Relaxed surfaces of Cu2ZnGeS4 (Pmn21)

Miller indices refer to the conventional cell with roughly a = 7.4 Å, b = 6.5 Å, c = 6.2 Å. A slab's termination, or an adsorbate's site, needn't be the most stable one. Unless it was free, the lattice is the bulk crystal's, which may come from another functional.

A (010) slab (8 Cu, 4 Ge, 16 S and 4 Zn atoms), relaxed in r2SCAN:
32
Lattice="6.1698 0 0 0 7.4138 0 0 0 25.0024" pbc="T T F"
S 0.78 1.807 6.998
S 0.78 5.606 6.998
Cu 2.877 1.858 7.634
Cu 2.877 5.556 7.634
Ge 0.098 0 8.123
S 3.994 0 8.063
Zn 0.142 3.707 8.208
S 3.932 3.707 8.268
S 0.796 0 10.269
Zn 3.138 0 10.253
S 0.9 3.707 10.417
Ge 3.148 3.707 10.384
Cu 0.019 1.842 11.384
Cu 0.019 5.572 11.384
S 3.914 1.887 11.46
S 3.914 5.527 11.46
S 0.829 1.82 13.542
S 0.829 5.594 13.542
Cu 3.103 1.865 13.619
Cu 3.103 5.549 13.619
Ge 0.063 0 14.619
S 3.985 0 14.585
Zn 0.053 3.707 14.75
S 3.881 3.707 14.733
S 0.847 0 16.734
Zn 3.227 0 16.794
S 0.909 3.707 16.939
Ge 3.182 3.707 16.88
Cu 5.962 1.849 17.368
Cu 5.962 5.565 17.368
S 3.865 1.899 18.004
S 3.865 5.514 18.004

A (120) slab (16 Cu, 8 Ge, 32 S and 8 Zn atoms), relaxed in r2SCAN:
64
Lattice="6.1698 0 0 0 16.1825 0 0 0 27.0273" pbc="T T F"
S 0.817 15.576 7.08
S 3.879 1.818 7.287
Cu 2.929 16.012 7.59
Zn 5.998 1.274 7.868
S 0.799 12.248 8.504
S 3.995 14.381 8.67
Ge 0.101 14.331 8.802
Cu 2.9 12.515 9.1
Ge 3.184 2.631 9.265
S 0.905 2.699 9.256
S 3.836 4.707 9.475
Cu 5.932 4.436 10.033
S 0.803 8.836 9.995
Zn 0.141 11.031 10.39
S 3.934 11.067 10.437
Cu 2.906 9.095 10.592
S 0.784 15.306 10.722
Zn 3.135 15.274 10.684
Cu 0.011 1.309 10.861
S 3.902 1.302 10.975
Cu 3.176 5.435 11.514
S 0.889 5.589 11.54
S 4.01 7.567 11.73
Ge 0.093 7.694 11.772
Ge 3.152 11.938 12.37
S 0.904 11.962 12.388
Cu 0.027 14.061 12.488
S 3.918 14.042 12.56
S 0.833 2.068 12.925
Cu 3.109 2.12 12.973
S 3.91 4.244 13.308
Zn 0.083 4.297 13.333
S 0.825 8.542 13.72
Zn 3.168 8.489 13.695
Cu 0.024 10.666 14.054
S 3.917 10.718 14.102
S 0.833 14.926 14.467
Cu 3.111 14.907 14.539
S 3.989 0.824 14.64
Ge 0.067 0.848 14.658
Ge 3.178 5.092 15.255
S 0.925 5.219 15.297
S 3.974 7.196 15.487
Cu 0.091 7.351 15.513
S 0.817 11.484 16.053
Cu 3.096 11.477 16.166
Zn 0.05 13.694 16.343
S 3.869 13.663 16.306
Cu 5.991 3.691 16.436
S 0.849 1.719 16.59
Zn 3.226 1.755 16.637
S 3.888 3.95 17.032
Cu 2.847 8.35 16.994
S 0.751 8.079 17.552
S 3.99 10.087 17.771
Ge 0.099 10.155 17.762
Cu 5.985 0.271 17.928
Ge 3.185 14.637 18.225
S 0.91 14.587 18.358
S 3.884 0.538 18.523
Zn 2.913 11.512 19.159
Cu 6.013 12.956 19.438
S 0.794 10.968 19.74
S 3.902 13.392 19.947

A (110) slab (12 Cu, 6 Ge, 24 S and 6 Zn atoms), relaxed in r2SCAN:
48
Lattice="6.1698 0 0 0 9.8477 0 0 0 27.8908" pbc="T T F"
S 3.864 0.073 6.965
S 0.823 7.574 7.491
Zn 5.995 9.601 7.642
Cu 2.947 8.102 7.885
S 3.829 3.502 8.177
S 0.9 1.515 8.568
Ge 3.179 1.456 8.601
Cu 5.918 3.393 8.811
S 3.989 6.907 9.436
Ge 0.076 6.97 9.514
Cu 3.18 4.806 9.908
S 0.887 4.92 9.927
Cu 0.008 0.713 10.534
S 3.9 0.731 10.635
Zn 3.14 8.382 11.04
S 0.791 8.439 11.058
Zn 0.075 4.248 12.037
S 3.903 4.238 11.998
S 0.828 2.03 12.288
Cu 3.103 2.105 12.293
Cu 0.023 7.748 13.101
S 3.916 7.734 13.172
S 0.904 5.71 13.629
Ge 3.155 5.653 13.568
S 3.989 1.347 14.262
Ge 0.07 1.404 14.323
S 0.831 9.171 14.719
Cu 3.108 9.157 14.79
Cu 0.018 4.952 15.598
S 3.913 5.027 15.602
S 0.819 2.819 15.893
Zn 3.16 2.809 15.854
S 3.876 8.465 16.832
Zn 0.055 8.523 16.851
S 0.815 6.326 17.256
Cu 3.093 6.344 17.356
S 3.972 2.137 17.964
Cu 0.095 2.251 17.982
Ge 3.161 0.087 18.377
S 0.904 0.15 18.454
Cu 2.833 3.664 19.08
S 3.985 5.542 19.322
Ge 0.094 5.601 19.289
S 0.744 3.555 19.714
Cu 6.032 8.802 20.006
Zn 2.911 7.304 20.249
S 3.908 9.33 20.399
S 0.779 6.984 20.926
